Relaxed structures from a DFT study of C on O's site next to Mg on Hf's site in HfO2 (Pca21)

They can include metastable forms and reference structures, such as a clean host or a free molecule. Learned potentials proposed many of the starting structures, and made any amorphous part.

A periodic cell (CHf47MgO95, charge +1, net moment 1 μB), relaxed in DD-r2SCAN (21.2% exact exchange):
144
Lattice="-5.2256 -10.0338 5.043 -5.2256 5.0169 -10.086 5.2256 -5.0169 -10.086" pbc="T T T"
Hf -0.149 -1.046 -17.77
O -1.327 0.153 -16.452
O -1.348 -4.843 -16.397
O -2.823 -2.764 -15.658
Mg -2.611 -0.706 -15.155
Hf -2.413 -6.195 -15.111
Hf 0.219 -3.975 -15.066
C -1.621 -2.655 -14.978
O -1.244 0.221 -13.854
O -3.819 -5.236 -13.848
O -1.198 -4.927 -13.808
O -3.904 -0.142 -13.827
O -1.876 -2.306 -13.635
O -4.534 -7.9 -13.312
O -1.915 -7.223 -13.309
O -4.507 -2.882 -13.274
O 0.7 -2.849 -13.328
Hf -2.776 -8.879 -12.59
Hf -5.405 -6.222 -12.585
Hf -0.163 -6.244 -12.553
Hf -2.797 -3.925 -12.559
Hf 2.442 -3.83 -12.601
Hf -0.165 -1.129 -12.642
Hf -2.8 1.175 -12.608
O -4.023 -10.28 -11.351
O 3.826 -4.801 -11.362
O -1.408 0.172 -11.354
O -1.396 -9.847 -11.331
O -4.013 -5.227 -11.338
O 1.21 -5.201 -11.341
O -1.415 -4.874 -11.313
O -4.009 -0.192 -11.324
O -0.764 -2.208 -10.924
O -3.315 -7.904 -10.789
O -5.925 -7.181 -10.781
O -3.315 -2.855 -10.827
O 1.907 -2.848 -10.801
O -5.924 -2.154 -10.786
O -3.316 2.161 -10.774
O -0.693 -7.2 -10.748
Hf -2.444 -11.213 -10.076
Hf -5.085 -8.895 -10.089
Hf 0.189 -8.879 -10.05
Hf 2.773 -6.17 -10.095
Hf -5.064 -3.845 -10.087
Hf 0.152 -3.838 -10.09
Hf -2.455 -1.164 -10.08
Hf -5.058 1.188 -10.077
Hf -2.453 -6.221 -10.044
O 3.997 -4.782 -8.888
O -3.839 -10.228 -8.835
O -1.211 -9.839 -8.811
O -3.829 -5.21 -8.823
O 1.4 -5.205 -8.834
O -6.441 -4.814 -8.829
O -1.213 -4.821 -8.815
O -3.836 -0.17 -8.819
O -6.449 0.208 -8.824
O -1.219 0.188 -8.837
O -1.904 -12.178 -8.262
O -4.521 -7.873 -8.273
O -7.153 -7.152 -8.253
O -4.512 -2.859 -8.284
O 0.706 -2.828 -8.314
O -7.128 -2.151 -8.278
O -1.905 -2.169 -8.297
O 0.757 -7.871 -8.202
O -1.899 -7.18 -8.238
O 3.351 -7.141 -8.236
O -4.563 2.173 -8.224
Hf -2.784 -8.864 -7.557
Hf 2.518 -8.866 -7.589
Hf -5.395 -6.188 -7.571
Hf -0.147 -6.164 -7.555
Hf -2.776 -3.858 -7.558
Hf -8.002 -3.84 -7.575
Hf 2.436 -3.849 -7.555
Hf -5.38 -1.182 -7.568
Hf -0.171 -1.158 -7.568
Hf -2.801 1.18 -7.555
Hf -0.151 -11.17 -7.538
O -4.032 -10.233 -6.32
O 1.243 -10.08 -6.275
O -1.407 -9.833 -6.287
O -9.226 -5.187 -6.313
O -4.014 -5.223 -6.304
O 1.155 -5.111 -6.343
O -1.418 -4.851 -6.295
O -6.621 -4.814 -6.306
O -3.966 -0.251 -6.306
O -1.403 0.211 -6.307
O -5.921 -7.176 -5.751
O -8.545 -2.813 -5.777
O -0.701 -2.152 -5.771
O -3.433 2.185 -5.752
O -0.685 -12.152 -5.74
O -3.289 -7.89 -5.74
O -0.585 -7.17 -5.713
O -3.301 -2.884 -5.737
O 1.933 -2.868 -5.73
O -5.912 -2.168 -5.748
Hf 0.176 -13.846 -5.08
Hf -7.654 -6.188 -5.057
Hf -2.459 -11.203 -5.036
Hf -5.061 -8.862 -5.04
Hf 0.139 -8.872 -4.951
Hf -2.441 -6.192 -5.033
Hf -5.052 -3.867 -5.041
Hf 0.14 -3.841 -5.02
Hf -2.427 -1.188 -5.045
O -3.824 -10.21 -3.791
O -1.206 -9.848 -3.777
O -9.069 -5.202 -3.81
O -3.832 -5.234 -3.781
O -6.447 -4.839 -3.781
O -1.252 -4.816 -3.777
O -3.826 -0.22 -3.763
O -1.225 0.197 -3.791
O -1.923 -12.182 -3.221
O -4.535 -7.877 -3.226
O -7.156 -7.174 -3.229
O -1.891 -7.192 -3.238
O -4.529 -2.889 -3.216
O 0.694 -2.814 -3.225
O -1.916 -2.158 -3.216
Hf -2.788 -8.858 -2.508
Hf -5.402 -6.189 -2.514
Hf -0.151 -6.169 -2.528
Hf -2.781 -3.858 -2.518
Hf -0.171 -1.148 -2.516
O -4.014 -10.227 -1.262
O -1.4 -9.845 -1.261
O -1.386 -4.816 -1.258
O -4.012 -5.212 -1.249
O -3.323 -7.867 -0.712
O -5.964 -7.193 -0.715
O -3.305 -2.859 -0.688
O -0.69 -2.124 -0.681
Hf -2.452 -11.202 0.013
Hf -5.063 -8.865 0.006
Hf -2.435 -6.19 -0.004
O -3.833 -10.203 1.254
O -3.812 -5.211 1.28
O -4.532 -7.855 1.82

A periodic cell (CHf47MgO95, charge +4), relaxed in r2SCAN:
144
Lattice="-5.2462 -10.0603 5.0588 -5.2462 5.0301 -10.1176 5.2462 -5.0301 -10.1176" pbc="T T T"
Hf -0.176 -1.087 -17.765
O -1.288 0.3 -16.53
O -1.352 -4.8 -16.43
O -3.021 -2.796 -15.725
O -0.867 -2.227 -15.694
Hf -2.425 -6.207 -15.179
Mg -2.579 0.018 -15.176
Hf 0.305 -4.017 -15.15
C -1.988 -2.436 -15.081
O -3.845 -5.246 -13.893
O -1.22 -4.82 -13.878
O -2.011 -2.225 -13.803
O -1.296 0.316 -13.806
O -4.551 -7.915 -13.351
O -1.913 -7.205 -13.36
O 0.691 -2.86 -13.384
O -4.507 -2.842 -13.378
Hf -0.119 -1.122 -12.68
Hf -2.781 -8.884 -12.625
Hf -5.417 -6.24 -12.632
Hf -0.18 -6.233 -12.608
Hf -2.834 -3.971 -12.588
Hf 2.461 -3.845 -12.623
Hf -2.546 1.478 -12.3
O -3.951 -0.13 -11.627
O -4.024 -10.305 -11.368
O -1.409 -9.861 -11.358
O -4.013 -5.236 -11.38
O 1.205 -5.222 -11.36
O 3.858 -4.87 -11.421
O -1.433 -4.881 -11.342
O -1.338 0.114 -11.328
O -0.788 -2.274 -11.039
O -3.399 -2.819 -10.924
O -3.317 -7.904 -10.833
O -5.925 -7.15 -10.796
O -0.698 -7.212 -10.811
O 1.918 -2.877 -10.818
O -5.987 -2.174 -10.712
O -3.373 2.213 -10.619
Hf -2.453 -11.244 -10.114
Hf -5.033 -8.861 -10.123
Hf 0.158 -8.888 -10.076
Hf -2.43 -6.234 -10.061
Hf 2.781 -6.189 -10.108
Hf -5.079 -3.893 -10.097
Hf 0.141 -3.858 -10.116
Hf -2.461 -1.2 -10.143
Hf -5.122 1.156 -10.134
O -3.883 -0.2 -8.951
O -3.859 -10.238 -8.856
O -3.835 -5.209 -8.851
O -6.481 -4.777 -8.856
O 4.015 -4.819 -8.914
O -6.5 0.202 -8.856
O -1.253 0.223 -8.874
O -1.227 -9.868 -8.83
O 1.405 -5.226 -8.799
O -1.204 -4.838 -8.818
O -1.903 -2.187 -8.394
O -1.92 -12.227 -8.282
O -4.515 -7.859 -8.309
O -1.882 -7.195 -8.271
O 3.342 -7.171 -8.283
O -7.148 -7.062 -8.327
O -4.535 -2.868 -8.303
O 0.706 -2.824 -8.331
O 0.752 -7.882 -8.23
O -7.2 -2.135 -8.238
O -4.614 2.151 -8.238
Hf 2.511 -8.915 -7.658
Hf -0.185 -1.114 -7.655
Hf -0.165 -11.222 -7.566
Hf -2.781 -8.872 -7.581
Hf -5.388 -6.145 -7.61
Hf -8.045 -3.866 -7.585
Hf -2.783 -3.855 -7.581
Hf 2.44 -3.82 -7.635
Hf -5.423 -1.195 -7.609
Hf -2.822 1.199 -7.645
Hf -0.145 -6.184 -7.526
O -3.965 -0.253 -6.372
O -4.028 -10.275 -6.343
O 1.249 -10.123 -6.299
O -1.419 -9.875 -6.305
O -4.037 -5.251 -6.286
O -9.248 -5.244 -6.32
O -6.615 -4.816 -6.303
O -1.456 -4.831 -6.276
O -1.406 0.237 -6.349
O 1.097 -5.148 -6.154
O -6.13 -7.355 -5.96
O -0.716 -2.116 -5.89
O -0.693 -12.212 -5.757
O -3.333 -7.888 -5.763
O -0.65 -7.242 -5.764
O -3.304 -2.86 -5.791
O -8.568 -2.847 -5.771
O -3.387 2.159 -5.778
O 1.984 -2.968 -5.671
O -5.914 -2.136 -5.745
Hf 0.181 -13.905 -5.086
Hf -2.459 -11.244 -5.068
Hf -5.053 -8.885 -5.06
Hf -2.426 -1.16 -5.106
Hf 0.104 -8.925 -4.992
Hf -2.41 -6.224 -5.015
Hf -7.667 -6.111 -5.001
Hf -5.024 -3.835 -5.043
Hf 0.016 -3.704 -5.032
O -3.858 -10.247 -3.822
O -1.223 -9.886 -3.787
O -9.103 -5.214 -3.786
O -3.738 -5.19 -3.76
O -0.969 -5.011 -3.774
O -6.416 -4.839 -3.776
O -3.818 -0.228 -3.79
O -1.223 0.135 -3.797
O -1.744 -2.343 -3.418
O -4.559 -7.874 -3.273
O -1.935 -12.209 -3.227
O -1.927 -7.256 -3.204
O -7.166 -7.162 -3.222
O 0.871 -3.001 -3.219
O -4.492 -2.844 -3.216
Hf -2.825 -8.919 -2.516
Hf -5.401 -6.205 -2.479
Hf -2.77 -3.846 -2.475
Hf -0.138 -1.212 -2.541
Hf -0.223 -6.346 -2.365
O -4.033 -10.291 -1.276
O -1.394 -9.842 -1.272
O -4.043 -5.218 -1.224
O -1.429 -4.885 -1.234
O -0.733 -2.2 -0.764
O -3.356 -7.915 -0.717
O -5.965 -7.199 -0.692
O -3.323 -2.862 -0.698
Hf -2.449 -11.211 -0.016
Hf -5.098 -8.906 0.01
Hf -2.523 -6.232 0.036
O -3.861 -10.275 1.26
O -3.86 -5.23 1.292
O -4.554 -7.9 1.826

A periodic cell (CHf47MgO95, charge +2), relaxed in r2SCAN:
144
Lattice="-5.2462 -10.0603 5.0588 -5.2462 5.0301 -10.1176 5.2462 -5.0301 -10.1176" pbc="T T T"
Hf -0.126 -1.038 -17.862
O -1.343 -4.829 -16.454
O -1.319 0.089 -16.494
O -2.708 -2.679 -15.727
Hf -2.426 -6.2 -15.17
Mg -2.639 -0.612 -15.185
Hf 0.27 -4.021 -15.119
C -1.666 -2.727 -14.957
O -3.861 -5.265 -13.893
O -1.23 -4.884 -13.86
O -1.232 0.209 -13.89
O -3.924 -0.131 -13.849
O -1.904 -2.267 -13.742
O -1.931 -7.216 -13.357
O 0.694 -2.849 -13.379
O -4.553 -7.929 -13.35
O -4.505 -2.881 -13.346
Hf -0.127 -1.114 -12.651
Hf -2.779 -8.894 -12.635
Hf -5.442 -6.263 -12.622
Hf -0.174 -6.255 -12.596
Hf -2.853 -3.977 -12.566
Hf 2.453 -3.835 -12.641
Hf -2.812 1.191 -12.632
O -4.03 -10.312 -11.393
O -1.401 -9.866 -11.363
O -4.038 -5.242 -11.376
O 1.205 -5.213 -11.379
O 3.836 -4.802 -11.397
O -4.028 -0.196 -11.351
O -1.412 0.175 -11.384
O -1.432 -4.892 -11.345
O -0.77 -2.223 -10.972
O -3.338 -2.862 -10.867
O -3.324 -7.923 -10.825
O -5.949 -7.222 -10.819
O -0.691 -7.22 -10.792
O 1.909 -2.851 -10.843
O -5.949 -2.169 -10.829
O -3.325 2.172 -10.806
Hf -2.441 -11.237 -10.11
Hf -5.089 -8.925 -10.122
Hf 0.194 -8.901 -10.089
Hf -2.457 -6.247 -10.068
Hf 2.787 -6.187 -10.134
Hf -5.097 -3.856 -10.109
Hf 0.151 -3.852 -10.12
Hf -2.466 -1.168 -10.115
Hf -5.074 1.195 -10.115
O -3.836 -10.253 -8.857
O -3.837 -5.226 -8.854
O 1.414 -5.222 -8.861
O -6.465 -4.831 -8.851
O 4.017 -4.782 -8.918
O -6.467 0.203 -8.863
O -1.225 0.193 -8.864
O -1.201 -9.862 -8.832
O -1.209 -4.836 -8.841
O -3.847 -0.172 -8.845
O -1.908 -12.205 -8.28
O -4.534 -7.893 -8.302
O -7.178 -7.173 -8.273
O -1.898 -7.203 -8.269
O 3.378 -7.162 -8.277
O -4.532 -2.868 -8.306
O 0.715 -2.84 -8.339
O -7.151 -2.156 -8.306
O -1.91 -2.18 -8.331
O -4.576 2.178 -8.252
O 0.777 -7.884 -8.244
Hf 2.543 -8.9 -7.665
Hf -0.147 -11.198 -7.558
Hf -2.789 -8.879 -7.581
Hf -5.411 -6.203 -7.596
Hf -0.142 -6.185 -7.582
Hf -2.783 -3.872 -7.584
Hf 2.446 -3.872 -7.582
Hf -8.036 -3.847 -7.607
Hf -5.398 -1.188 -7.599
Hf -0.171 -1.161 -7.601
Hf -2.803 1.183 -7.592
O 1.153 -5.134 -6.357
O -4.046 -10.253 -6.327
O 1.259 -10.027 -6.285
O -1.428 -9.862 -6.295
O -9.262 -5.192 -6.335
O -4.033 -5.237 -6.324
O -1.426 -4.865 -6.313
O -6.647 -4.81 -6.323
O -3.964 -0.266 -6.329
O -1.407 0.215 -6.327
O -3.3 -7.906 -5.76
O -5.941 -7.189 -5.77
O -3.309 -2.894 -5.754
O -8.585 -2.792 -5.81
O -5.93 -2.152 -5.755
O -0.696 -2.16 -5.794
O -3.465 2.196 -5.769
O -0.68 -12.168 -5.747
O -0.58 -7.198 -5.741
O 1.959 -2.906 -5.733
Hf 0.179 -13.875 -5.105
Hf -7.676 -6.194 -5.08
Hf -5.069 -3.87 -5.061
Hf -2.42 -1.201 -5.067
Hf -2.48 -11.242 -5.046
Hf -5.081 -8.871 -5.048
Hf 0.071 -8.916 -4.951
Hf -2.452 -6.205 -5.05
Hf 0.13 -3.847 -5.032
O -3.846 -10.241 -3.798
O -1.238 -9.889 -3.767
O -9.089 -5.205 -3.834
O -3.844 -5.246 -3.792
O -6.468 -4.84 -3.789
O -1.254 -4.833 -3.787
O -3.844 -0.228 -3.775
O -1.232 0.202 -3.802
O -1.888 -7.228 -3.258
O -1.937 -12.228 -3.23
O -4.552 -7.894 -3.233
O -7.182 -7.188 -3.245
O -4.552 -2.889 -3.221
O 0.696 -2.812 -3.235
O -1.922 -2.165 -3.23
Hf -2.807 -8.887 -2.509
Hf -5.424 -6.2 -2.525
Hf -0.154 -6.184 -2.538
Hf -2.793 -3.865 -2.529
Hf -0.171 -1.145 -2.526
O -4.034 -10.268 -1.262
O -1.413 -9.881 -1.254
O -4.029 -5.23 -1.252
O -1.393 -4.829 -1.266
O -3.339 -7.893 -0.713
O -5.993 -7.216 -0.72
O -3.309 -2.87 -0.689
O -0.685 -2.122 -0.685
Hf -2.466 -11.24 0.016
Hf -5.085 -8.892 0.002
Hf -2.444 -6.214 -0.017
O -3.845 -10.229 1.258
O -3.818 -5.236 1.282
O -4.555 -7.871 1.825

A periodic cell (CHf47MgO95, charge +1, net moment 1 μB), relaxed in r2SCAN:
144
Lattice="-5.2462 -10.0603 5.0588 -5.2462 5.0301 -10.1176 5.2462 -5.0301 -10.1176" pbc="T T T"
Hf -0.151 -1.047 -17.827
O -1.334 0.156 -16.503
O -1.357 -4.855 -16.448
O -2.83 -2.769 -15.711
Hf -2.42 -6.211 -15.161
Mg -2.619 -0.707 -15.203
Hf 0.22 -3.982 -15.115
C -1.624 -2.671 -15.024
O -3.831 -5.253 -13.89
O -3.917 -0.143 -13.867
O -1.246 0.223 -13.897
O -1.2 -4.94 -13.848
O -1.885 -2.311 -13.674
O -4.554 -7.921 -13.353
O -1.924 -7.244 -13.351
O 0.701 -2.854 -13.368
O -4.526 -2.888 -13.317
Hf -0.164 -1.13 -12.682
Hf -2.788 -8.903 -12.632
Hf -0.164 -6.261 -12.594
Hf -5.428 -6.241 -12.626
Hf -2.811 -3.939 -12.599
Hf 2.451 -3.839 -12.644
Hf -2.813 1.179 -12.648
O -4.042 -10.311 -11.383
O -1.406 -9.871 -11.365
O -4.034 -5.242 -11.371
O 1.21 -5.216 -11.375
O 3.836 -4.811 -11.397
O -4.03 -0.194 -11.356
O -1.419 0.175 -11.388
O -1.426 -4.885 -11.346
O -0.762 -2.212 -10.956
O -3.326 -2.862 -10.861
O -3.327 -7.924 -10.823
O -5.946 -7.201 -10.814
O -0.694 -7.22 -10.78
O 1.916 -2.855 -10.835
O -5.945 -2.161 -10.819
O -3.328 2.167 -10.807
Hf -2.452 -11.243 -10.11
Hf -5.103 -8.92 -10.123
Hf 0.191 -8.902 -10.083
Hf -2.462 -6.238 -10.077
Hf 2.785 -6.186 -10.129
Hf -5.084 -3.855 -10.12
Hf 0.153 -3.848 -10.123
Hf -2.465 -1.167 -10.114
Hf -5.077 1.192 -10.11
O -3.849 -10.256 -8.86
O 1.41 -5.221 -8.86
O -6.462 -4.826 -8.855
O 4.016 -4.791 -8.916
O -6.47 0.211 -8.85
O -1.219 0.19 -8.864
O -1.21 -9.862 -8.836
O -3.839 -5.225 -8.849
O -1.212 -4.831 -8.84
O -3.848 -0.172 -8.845
O -1.913 -12.21 -8.286
O -4.541 -7.893 -8.298
O -7.183 -7.172 -8.278
O -1.908 -7.199 -8.263
O 3.363 -7.159 -8.262
O -4.532 -2.866 -8.309
O 0.707 -2.834 -8.34
O -7.158 -2.158 -8.304
O -1.916 -2.175 -8.322
O 0.76 -7.891 -8.228
O -4.582 2.179 -8.247
Hf -0.151 -11.199 -7.563
Hf -2.795 -8.886 -7.583
Hf 2.529 -8.889 -7.617
Hf -5.417 -6.204 -7.597
Hf -0.147 -6.181 -7.581
Hf -2.787 -3.868 -7.584
Hf 2.445 -3.86 -7.581
Hf -8.034 -3.85 -7.601
Hf -5.402 -1.185 -7.594
Hf -0.172 -1.161 -7.595
Hf -2.814 1.183 -7.581
O 1.156 -5.126 -6.361
O -4.052 -10.26 -6.336
O 1.244 -10.104 -6.292
O -1.419 -9.858 -6.304
O -9.267 -5.203 -6.332
O -4.035 -5.239 -6.322
O -1.428 -4.862 -6.313
O -6.651 -4.824 -6.324
O -3.986 -0.256 -6.325
O -1.412 0.214 -6.325
O -0.685 -12.184 -5.756
O -3.3 -7.909 -5.758
O -5.943 -7.196 -5.769
O -3.312 -2.891 -5.754
O -8.576 -2.819 -5.795
O -5.934 -2.175 -5.766
O -0.703 -2.158 -5.789
O -3.44 2.19 -5.768
O -0.585 -7.19 -5.732
O 1.942 -2.876 -5.747
Hf 0.178 -13.883 -5.099
Hf -2.468 -11.234 -5.054
Hf -5.081 -8.885 -5.057
Hf -7.684 -6.204 -5.075
Hf -2.451 -6.208 -5.05
Hf -5.072 -3.877 -5.06
Hf -2.437 -1.19 -5.064
Hf 0.136 -8.897 -4.967
Hf 0.139 -3.85 -5.038
O -3.835 -10.238 -3.8
O -1.208 -9.874 -3.786
O -9.1 -5.218 -3.821
O -3.843 -5.25 -3.791
O -6.468 -4.851 -3.791
O -1.253 -4.827 -3.787
O -3.839 -0.22 -3.774
O -1.226 0.199 -3.802
O -1.933 -12.214 -3.23
O -4.554 -7.897 -3.236
O -7.184 -7.194 -3.239
O -1.9 -7.212 -3.248
O -4.549 -2.896 -3.227
O 0.694 -2.82 -3.235
O -1.927 -2.163 -3.226
Hf -2.8 -8.881 -2.518
Hf -5.423 -6.205 -2.524
Hf -0.152 -6.184 -2.539
Hf -2.793 -3.867 -2.529
Hf -0.174 -1.15 -2.527
O -4.035 -10.256 -1.265
O -1.411 -9.869 -1.263
O -4.032 -5.227 -1.251
O -1.396 -4.827 -1.26
O -3.335 -7.887 -0.714
O -5.984 -7.211 -0.715
O -3.316 -2.865 -0.69
O -0.691 -2.13 -0.684
Hf -2.461 -11.231 0.01
Hf -5.083 -8.889 0.003
Hf -2.444 -6.207 -0.007
O -3.844 -10.231 1.259
O -3.822 -5.228 1.285
O -4.552 -7.875 1.827
